Relaxed surfaces of CaMnGeO4 (Pnma)

Miller indices refer to the conventional cell with roughly a = 11.3 Å, b = 6.5 Å, c = 5.1 Å. A slab's termination, or an adsorbate's site, needn't be the most stable one. Unless it was free, the lattice is the bulk crystal's, which may come from another functional.

A (121) slab with O2H added as an adsorbate (12 Ca, 12 Ge, 1 H, 12 Mn and 50 O atoms, net moment 1 μB), relaxed in r2SCAN+U with the first 27 atoms held:
87
Lattice="12.1191 0 0 4.298 11.6408 0 0 0 23.0346" pbc="T T F"
O 5.914 3.599 6.305
O 14.192 11.571 6.657
O 6.515 0.73 6.842
O 0.576 1.277 6.885
O 14.83 7.871 7.079
Ca 10.106 10.261 7.084
O 8.877 8.287 7.221
Ca 7.601 4.645 7.258
Ge 5.851 2.268 7.379
O 11.742 8.923 7.399
Ge 11.268 0.536 7.546
Ge 14.221 6.349 7.542
Mn 8.45 1.114 7.626
O 5.967 9.034 7.559
Mn 2.372 1.481 7.681
Mn 10.729 7.317 7.72
Mn 4.707 7.371 7.668
O 3.495 5.404 7.756
O 12.623 5.892 7.914
Ca 13.718 9.66 8.016
O 9.766 5.239 8.068
O 6.646 6.473 8.052
Ge 7.379 8.129 8.055
O 4.302 2.014 8.258
Ca 11.698 3.684 8.299
O 10.399 1.872 8.445
O 7.241 2.723 8.501
O 15.748 11.004 8.87
O 1.509 2.884 9.144
O 9.771 10.674 9.324
O 12.724 11.417 9.282
O 2.319 0.306 9.497
Ca 3.585 3.996 9.584
Ca 5.482 9.955 9.681
Ge 9.808 5.532 9.816
O 4.551 7.693 9.835
O 7.427 8.388 9.824
O 10.494 7.176 9.909
O 13.773 8.292 10.1
Mn 10.304 0.66 10.199
Ge 11.256 11.149 10.15
Mn 4.333 0.641 10.26
Mn 6.423 6.504 10.285
Mn 12.495 6.49 10.26
Ge 1.682 1.687 10.437
O 11.212 4.637 10.427
O 2.376 5.756 10.582
O 5.438 4.595 10.712
O 8.312 5.283 10.664
Ge 3.066 7.4 10.69
Ca 7.384 3.02 10.83
O 6.354 0.961 11.014
Ca 9.284 8.924 10.986
O 3.166 2.215 11.23
O 12.347 1.369 11.349
O 11.356 9.992 11.489
O 9.301 2.027 11.672
O 14.478 11.091 11.883
O 5.603 10.348 12.005
O 8.608 10.992 12.211
Ca 13.353 9.22 12.292
O 3.118 7.668 12.433
Ca 11.316 3.259 12.473
Ge 5.489 4.861 12.482
O 6.184 6.525 12.493
O 12.389 7.013 12.609
Mn 2.16 5.62 12.79
O 9.417 7.489 12.768
Mn 10.542 11.486 12.837
Mn 0.107 0.005 12.877
Ge 9.435 0.746 12.89
Mn 8.156 5.632 12.86
O 6.912 3.962 12.967
Ge 10.802 6.53 12.993
O 13.261 4.01 13.109
Ge 7.076 10.718 13.116
O 3.995 4.649 13.312
Ca 2.781 2.679 13.45
Ca 5.201 8.389 13.408
O 10.176 5.016 13.45
O 8.034 0.09 13.664
O 2.089 0.573 13.7
O 10.921 1.192 13.773
O 7.112 9.294 14.041
O 3.884 10.254 14.108
H 15.495 11.601 15.303
O 15.999 10.771 15.448

A (121) slab with O2H added as an adsorbate (12 Ca, 12 Ge, 1 H, 12 Mn and 50 O atoms, net moment 1 μB), relaxed in r2SCAN+U with the first 27 atoms held:
87
Lattice="12.1191 0 0 4.298 11.6408 0 0 0 23.0346" pbc="T T F"
O 5.914 3.599 6.305
O 14.192 11.571 6.657
O 6.515 0.73 6.842
O 0.576 1.277 6.885
O 14.83 7.871 7.079
Ca 10.106 10.261 7.084
O 8.877 8.287 7.221
Ca 7.601 4.645 7.258
Ge 5.851 2.268 7.379
O 11.742 8.923 7.399
Ge 11.268 0.536 7.546
Ge 14.221 6.349 7.542
Mn 8.45 1.114 7.626
O 5.967 9.034 7.559
Mn 2.372 1.481 7.681
Mn 10.729 7.317 7.72
Mn 4.707 7.371 7.668
O 3.495 5.404 7.756
O 12.623 5.892 7.914
Ca 13.718 9.66 8.016
O 9.766 5.239 8.068
O 6.646 6.473 8.052
Ge 7.379 8.129 8.055
O 4.302 2.014 8.258
Ca 11.698 3.684 8.299
O 10.399 1.872 8.445
O 7.241 2.723 8.501
O 15.741 11.001 8.868
O 1.553 2.911 9.071
O 12.743 11.437 9.324
O 9.789 10.675 9.351
O 2.309 0.305 9.493
Ca 3.591 4 9.565
Ca 5.465 9.95 9.676
Ge 9.8 5.534 9.815
O 4.546 7.676 9.827
O 7.426 8.393 9.826
O 10.47 7.187 9.913
O 13.785 8.33 10.132
Mn 4.321 0.657 10.241
Mn 10.363 0.699 10.218
Ge 11.275 11.147 10.187
Mn 6.411 6.506 10.299
Mn 12.473 6.552 10.276
Ge 1.65 1.719 10.381
O 11.208 4.652 10.42
O 2.327 5.739 10.504
O 5.438 4.586 10.714
O 8.305 5.282 10.665
Ge 3.049 7.365 10.656
Ca 7.378 3.01 10.833
O 6.324 0.951 11.048
Ca 9.292 8.935 10.976
O 12.273 1.475 11.204
O 3.126 2.205 11.221
O 11.386 9.998 11.535
O 9.284 1.995 11.689
O 5.495 10.304 12.015
O 14.688 11.141 11.982
O 8.515 11.02 12.31
Ca 11.313 3.296 12.436
O 3.106 7.512 12.407
Ge 5.479 4.833 12.488
O 6.154 6.507 12.516
Ca 13.497 9.234 12.47
O 12.365 7.055 12.613
Mn 2.165 5.595 12.765
O 9.38 7.54 12.791
Mn 8.135 5.64 12.858
Mn 10.547 11.471 12.854
Mn 4.319 11.612 12.902
Ge 9.478 0.776 12.952
O 6.916 3.949 12.966
Ge 10.775 6.587 12.995
O 13.25 4.013 13.11
Ge 6.95 10.687 13.119
O 3.983 4.56 13.299
Ca 2.705 2.635 13.419
O 10.159 5.057 13.421
Ca 5.05 8.333 13.462
O 8.081 0.043 13.648
O 1.775 0.523 13.65
O 10.979 1.259 13.775
O 15.4 9.879 13.981
O 6.927 9.359 14.169
O 3.624 9.107 15.199
H 3.889 9.809 15.805

A (121) slab (12 Ca, 12 Ge, 12 Mn and 48 O atoms), relaxed in r2SCAN+U with the first 27 atoms held:
84
Lattice="12.1191 0 0 4.298 11.6408 0 0 0 23.0346" pbc="T T F"
O 5.914 3.599 6.305
O 14.192 11.571 6.657
O 6.515 0.73 6.842
O 0.576 1.277 6.885
O 14.83 7.871 7.079
Ca 10.106 10.261 7.084
O 8.877 8.287 7.221
Ca 7.601 4.645 7.258
Ge 5.851 2.268 7.379
O 11.742 8.923 7.399
Ge 11.268 0.536 7.546
Ge 14.221 6.349 7.542
Mn 8.45 1.114 7.626
O 5.967 9.034 7.559
Mn 2.372 1.481 7.681
Mn 10.729 7.317 7.72
Mn 4.707 7.371 7.668
O 3.495 5.404 7.756
O 12.623 5.892 7.914
Ca 13.718 9.66 8.016
O 9.766 5.239 8.068
O 6.646 6.473 8.052
Ge 7.379 8.129 8.055
O 4.302 2.014 8.258
Ca 11.698 3.684 8.299
O 10.399 1.872 8.445
O 7.241 2.723 8.501
O 15.74 11.003 8.88
O 1.561 2.946 9.067
O 9.742 10.698 9.307
O 12.723 11.423 9.306
O 2.291 0.34 9.506
Ca 3.604 4.012 9.568
Ca 5.487 9.964 9.708
Ge 9.816 5.529 9.815
O 7.426 8.372 9.822
O 10.494 7.177 9.914
O 4.559 7.687 9.86
O 13.779 8.302 10.1
Ge 11.227 11.176 10.134
Mn 4.296 0.656 10.259
Mn 10.357 0.652 10.259
Mn 6.442 6.472 10.261
Mn 12.5 6.478 10.263
Ge 1.659 1.769 10.387
O 11.225 4.648 10.426
O 2.386 5.772 10.611
O 5.46 4.572 10.701
O 8.325 5.259 10.666
Ge 3.067 7.419 10.711
Ca 7.4 2.98 10.817
O 6.299 0.963 11.019
Ca 9.278 8.936 10.955
O 12.284 1.525 11.218
O 3.143 2.251 11.215
O 11.324 9.995 11.449
O 9.268 1.939 11.642
O 5.652 10.221 12.023
O 14.621 11.073 12.074
Ca 13.306 9.268 12.23
O 8.588 10.93 12.273
Ca 11.287 3.288 12.509
Ge 5.506 4.815 12.468
O 6.237 6.472 12.471
O 3.116 7.708 12.458
O 12.377 7.056 12.608
Mn 2.154 5.629 12.803
O 9.386 7.544 12.771
Mn 10.519 11.458 12.841
Mn 0.144 0.191 12.896
Mn 8.176 5.58 12.857
Ge 9.447 0.763 12.972
O 6.919 3.912 12.964
Ge 10.78 6.601 12.985
O 13.26 4.025 13.131
Ge 7.038 10.676 13.149
O 4.008 4.656 13.301
Ca 5.284 8.302 13.266
Ca 2.777 2.684 13.438
O 10.173 5.078 13.445
O 8.026 0 13.625
O 2.075 0.573 13.684
O 10.816 1.373 13.867
O 6.965 9.348 14.226
